Relaxed point defects in CdGa2SnAs4 (I-42m)

Each is one defect in a periodic cell, named by the atoms that it adds and removes. Nearby atoms may have rearranged, and its site needn't be the most stable one. Unless it was free, the lattice is the bulk crystal's, which may come from another functional.

Ga in place of one Cd atom (As24Cd5Ga13Sn6, charge +1), relaxed in r2SCAN:
48
Lattice="2.9386 -8.8159 -5.8909 2.9386 8.8159 -5.8909 8.8159 -2.9386 5.8909" pbc="T T T"
Ga 5.91 -2.902 -8.861
Ga 8.809 -0.03 -8.854
Ga 5.837 2.927 -8.865
As 4.415 -4.369 -7.5
As 7.338 -1.457 -7.456
As 4.404 1.467 -7.476
Sn 5.863 -5.874 -5.942
Cd 8.786 -2.97 -5.88
Sn 5.851 -0.001 -5.876
Sn 11.736 -0.004 -5.868
Cd 2.941 2.945 -5.888
Sn 5.886 5.874 -5.864
As 4.35 -7.403 -4.395
As 13.281 -4.34 -4.393
As 7.301 -4.445 -4.297
As 4.376 -1.471 -4.284
As 10.26 -1.476 -4.311
As 7.338 1.464 -4.308
As 4.413 4.409 -4.299
Ga 8.821 -5.88 -2.957
Ga 11.764 -2.906 -2.972
Ga 5.888 2.937 -2.951
Ga 5.866 -2.936 -2.947
Ga 2.926 0.027 -2.926
Ga 8.802 -0.002 -2.947
Ga 11.726 2.963 -2.926
Ga 8.846 5.846 -2.922
As 7.356 -7.367 -1.611
As 4.377 -4.408 -1.608
As 10.298 -4.402 -1.616
As 7.342 -1.476 -1.586
As 4.418 1.474 -1.581
As 10.282 1.463 -1.588
As 7.345 4.401 -1.576
As 10.354 -10.332 -1.495
As 1.418 -1.406 -1.49
Cd 5.867 -5.889 -0.023
Cd 11.742 -5.872 -0.007
Sn 8.828 -2.939 -0.025
Ga 0.003 0.004 -0.001
Cd 5.898 0.013 0.008
Sn 8.829 2.935 -0.022
As 10.26 -7.323 1.595
As 7.352 -4.409 1.564
As 4.441 -1.48 1.606
As 10.283 -1.477 1.581
As 7.381 1.473 1.605
Ga 8.857 -0.009 2.956

Sn in place of one Cd atom (As24Cd5Ga12Sn7, charge +2), loosely relaxed in r2SCAN:
48
Lattice="2.9386 -8.8159 -5.8909 2.9386 8.8159 -5.8909 8.8159 -2.9386 5.8909" pbc="T T T"
Sn 5.876 0.005 -11.774
Ga 5.94 -2.932 -8.831
Ga 8.838 -0.054 -8.819
Ga 5.813 2.962 -8.823
As 4.415 -4.365 -7.486
As 4.406 1.466 -7.469
As 7.342 -1.459 -7.45
Sn 5.904 -5.844 -5.956
Cd 8.786 -2.97 -5.878
Sn 5.858 0.002 -5.877
Cd 2.938 2.94 -5.892
Cd 8.798 2.92 -5.914
Sn 11.708 0.019 -5.847
Sn 5.907 5.845 -5.842
As 4.426 -7.322 -4.317
As 7.312 -4.433 -4.285
As 13.203 -4.421 -4.319
As 4.387 -1.469 -4.29
As 10.249 -1.477 -4.31
As 7.34 1.463 -4.311
As 4.41 4.394 -4.3
Ga 8.825 -5.873 -2.955
Ga 8.79 -0.006 -2.952
Ga 2.959 0.053 -2.955
Ga 5.892 2.93 -2.96
Ga 11.695 2.93 -2.962
Ga 8.814 5.813 -2.956
Ga 5.869 -2.927 -2.945
Ga 11.732 -2.881 -2.94
As 10.281 -10.262 -1.574
As 7.358 -7.356 -1.608
As 4.39 -4.402 -1.603
As 10.29 -4.4 -1.606
As 1.482 -1.477 -1.565
As 7.342 -1.476 -1.585
As 10.28 1.446 -1.596
As 4.432 1.473 -1.58
As 7.33 4.402 -1.579
Sn 8.798 2.904 -0.056
Cd 11.744 -5.855 -0.006
Sn 8.82 -2.937 -0.024
Cd 5.905 0.006 0.004
As 10.268 -7.319 1.584
As 7.346 -4.414 1.554
As 4.442 -1.476 1.599
As 10.283 -1.48 1.576
As 7.371 1.473 1.603
Ga 8.889 0.023 2.924

Sn in place of one Ga atom (As64Cd16Ga31Sn17, charge +1), relaxed in r2SCAN:
128
Lattice="11.7545 11.7545 0 -11.7545 11.7545 0 0 11.7545 11.7819" pbc="T T T"
Sn -2.936 8.806 0.006
Cd -5.869 11.744 0.001
Cd 0.003 11.744 0.004
Sn -2.939 14.682 0.005
Sn 2.939 14.675 0.003
Cd -0.004 17.617 0.002
Cd 5.87 17.617 0
Sn 2.937 20.55 0.002
As -1.554 4.493 1.5
As -10.211 13.137 1.491
As -4.426 7.355 1.582
As 1.466 7.36 1.586
As -7.345 10.27 1.577
As -1.48 10.284 1.587
As 4.398 10.282 1.586
As -4.413 13.224 1.587
As 1.462 13.226 1.588
As 7.332 13.226 1.59
As -7.35 16.159 1.587
As -1.48 16.158 1.586
As 4.394 16.159 1.585
As -4.415 19.102 1.587
As 1.461 19.099 1.586
As -1.483 22.026 1.583
Sn 0.001 2.938 2.946
Ga 2.973 5.926 2.916
Ga 0.005 8.838 2.947
Ga 5.879 8.823 2.94
Ga 8.778 11.72 2.919
Ga -2.938 11.765 2.947
Ga 2.937 11.765 2.941
Ga -5.865 14.699 2.947
Ga 0.002 14.702 2.947
Ga 5.866 14.703 2.947
Ga -2.938 17.639 2.942
Ga 2.937 17.639 2.945
Ga -0.002 20.567 2.944
Ga -5.875 8.825 2.953
Ga 8.775 17.676 2.976
Ga 2.979 23.482 2.968
As -1.457 7.353 4.305
As -4.401 10.289 4.303
As 1.48 10.291 4.304
As -7.326 13.217 4.307
As -1.456 13.22 4.304
As 4.417 13.219 4.306
As -4.398 16.163 4.303
As 1.477 16.165 4.302
As 7.341 16.167 4.305
As -7.326 19.107 4.312
As -1.458 19.093 4.305
As 4.418 19.097 4.304
As -4.41 22.027 4.311
As 1.474 22.035 4.298
As -10.195 16.241 4.388
As -1.552 24.896 4.401
Cd 2.936 8.811 5.89
Sn -0.003 11.74 5.889
Cd -2.938 14.678 5.888
Cd 2.936 14.685 5.887
Cd 8.775 14.727 5.937
Sn -5.873 17.614 5.89
Sn 0.003 17.618 5.889
Sn 5.871 17.628 5.898
Sn 11.729 17.653 5.928
Cd -2.937 20.549 5.891
Cd 2.942 20.556 5.892
Cd 8.809 20.565 5.894
Sn -5.883 23.495 5.889
Sn 0.021 23.455 5.93
Sn 5.881 23.489 5.898
Cd 2.974 26.396 5.934
As -1.476 10.287 7.475
As -4.42 13.222 7.473
As 1.459 13.218 7.469
As -7.351 16.172 7.484
As -1.477 16.164 7.471
As 4.4 16.163 7.473
As -10.292 19.11 7.486
As -4.421 19.095 7.476
As 1.457 19.098 7.473
As 7.337 19.099 7.477
As -7.353 22.04 7.477
As -1.486 22.025 7.493
As 4.398 22.039 7.478
As -4.426 24.964 7.483
As 1.453 24.969 7.492
As -1.475 27.923 7.498
Ga -0.005 8.83 8.837
Ga -2.945 11.756 8.827
Ga 2.941 11.765 8.829
Ga -5.882 14.699 8.831
Ga 0.001 14.702 8.816
Ga 5.881 14.709 8.83
Ga -8.816 17.64 8.844
Ga -2.936 17.638 8.83
Ga 2.949 17.65 8.826
Ga 8.811 17.649 8.849
Ga -5.877 20.579 8.835
Ga 0.004 20.574 8.84
Ga 5.876 20.58 8.834
Ga -2.937 23.518 8.846
Ga 2.947 23.511 8.847
Ga -0.001 26.455 8.854
As -1.465 13.229 10.176
As -4.408 16.163 10.185
As 1.487 16.157 10.177
As -7.338 19.103 10.194
As -1.47 19.106 10.191
As 4.418 19.103 10.193
As -10.262 22.029 10.189
As -4.395 22.032 10.198
As 1.48 22.035 10.199
As 7.356 22.036 10.195
As -7.323 24.973 10.181
As -1.464 24.978 10.202
As 4.417 24.981 10.196
As -4.396 27.912 10.199
As 1.483 27.912 10.203
As -1.459 30.859 10.198
Sn 2.978 14.705 11.743
Cd 0.043 17.657 11.74
Cd 11.712 23.458 11.734
Sn 8.781 26.411 11.747
Sn 2.947 20.563 11.777
Cd 5.873 23.493 11.777
Cd -5.873 29.38 11.778
Sn -2.947 32.307 11.776

Ga in place of one Sn atom (As64Cd16Ga33Sn15, charge -1), relaxed in r2SCAN:
128
Lattice="11.7545 11.7545 0 -11.7545 11.7545 0 0 11.7545 11.7819" pbc="T T T"
Cd -5.877 11.732 -0.001
Cd 5.878 11.756 -0.001
Sn -8.825 14.667 0.013
Sn 8.816 14.682 0.01
Cd -5.876 17.62 0
Cd 0.013 17.622 0.002
Sn -2.926 20.566 0.011
Sn 2.941 20.557 0.013
Cd 0.001 23.5 0.018
As -1.474 4.396 1.595
As 1.462 7.349 1.582
As -4.415 7.353 1.583
As -7.37 10.292 1.598
As -1.479 10.283 1.576
As 4.396 10.282 1.579
As -10.296 13.225 1.61
As -4.415 13.227 1.582
As 1.461 13.225 1.579
As 7.35 13.221 1.599
As -7.36 16.158 1.585
As -1.481 16.158 1.579
As 4.394 16.159 1.582
As -4.413 19.105 1.586
As 1.453 19.118 1.603
As -1.479 22.04 1.603
Ga -2.939 5.884 2.939
Ga 2.93 5.881 2.948
Ga -5.882 8.828 2.943
Ga 0 8.824 2.942
Ga 5.885 8.833 2.948
Ga -2.94 11.763 2.938
Ga 2.94 11.767 2.939
Ga 0.005 14.705 2.942
Ga 5.883 14.704 2.944
Ga -2.931 17.647 2.947
Ga 2.938 17.648 2.941
Ga -5.883 14.695 2.951
Ga 0.03 20.624 2.994
Ga -2.9 23.548 2.987
Ga 2.896 23.487 2.994
Ga -0.031 26.418 2.992
As -1.456 7.341 4.306
As -4.402 10.29 4.303
As 1.478 10.288 4.301
As -7.346 13.219 4.311
As -1.457 13.221 4.304
As 4.423 13.22 4.306
As -10.279 16.153 4.307
As -4.401 16.166 4.299
As 1.478 16.167 4.304
As 7.361 16.16 4.307
As -7.333 19.097 4.302
As -1.457 19.108 4.307
As 4.415 19.104 4.312
As -4.389 22.042 4.304
As 1.391 22.124 4.4
As -1.379 24.891 4.389
Sn 0.001 11.741 5.891
Cd -2.94 14.685 5.891
Cd 2.942 14.685 5.89
Sn -5.877 17.618 5.894
Sn 0.002 17.629 5.891
Sn 5.878 17.618 5.889
Cd -8.813 20.559 5.892
Cd -2.903 20.595 5.921
Cd 2.905 20.594 5.86
Cd 8.814 20.559 5.889
Sn -5.866 23.495 5.891
Ga 0 23.505 5.889
Sn 5.869 23.495 5.892
Cd -2.903 26.403 5.858
Cd 2.903 26.403 5.923
Sn 0 29.364 5.892
As -1.389 22.124 7.38
As 1.381 24.89 7.39
As -1.477 10.288 7.479
As -4.421 13.22 7.474
As 1.458 13.222 7.477
As -7.359 16.16 7.472
As -1.475 16.168 7.476
As 4.403 16.166 7.481
As -10.297 19.096 7.474
As -4.413 19.105 7.468
As 1.459 19.108 7.474
As 7.337 19.096 7.478
As -7.351 22.044 7.477
As 4.392 22.041 7.476
As -4.407 24.974 7.47
As -1.474 27.906 7.475
Ga 0.003 8.826 8.839
Ga -2.937 11.768 8.841
Ga 2.942 11.763 8.841
Ga -5.881 14.704 8.837
Ga -0.002 14.706 8.838
Ga 5.885 14.695 8.83
Ga -8.814 17.637 8.84
Ga -2.936 17.649 8.838
Ga 2.935 17.648 8.834
Ga -5.872 20.582 8.836
Ga -0.027 20.624 8.787
Ga 5.874 20.587 8.832
Ga -2.894 23.486 8.785
Ga 2.903 23.545 8.792
Ga 0.034 26.415 8.79
Ga -2.927 29.389 8.833
As -1.459 13.227 10.201
As -4.393 16.159 10.198
As 1.484 16.158 10.202
As -7.34 19.107 10.196
As -1.451 19.118 10.177
As 4.417 19.105 10.195
As -10.273 22.038 10.205
As -4.383 22.046 10.182
As 1.482 22.038 10.178
As 7.362 22.036 10.201
As -7.338 24.982 10.198
As -1.458 24.977 10.171
As 4.406 24.974 10.18
As -4.392 27.911 10.197
As 1.476 27.903 10.185
As -1.459 30.859 10.198
Cd -0.012 17.623 11.779
Sn -2.939 20.557 11.77
Sn 2.93 20.565 11.772
Cd 0 23.499 11.762
Sn -2.927 26.421 11.77
Sn 2.94 26.434 11.772
Cd 5.877 29.377 11.78
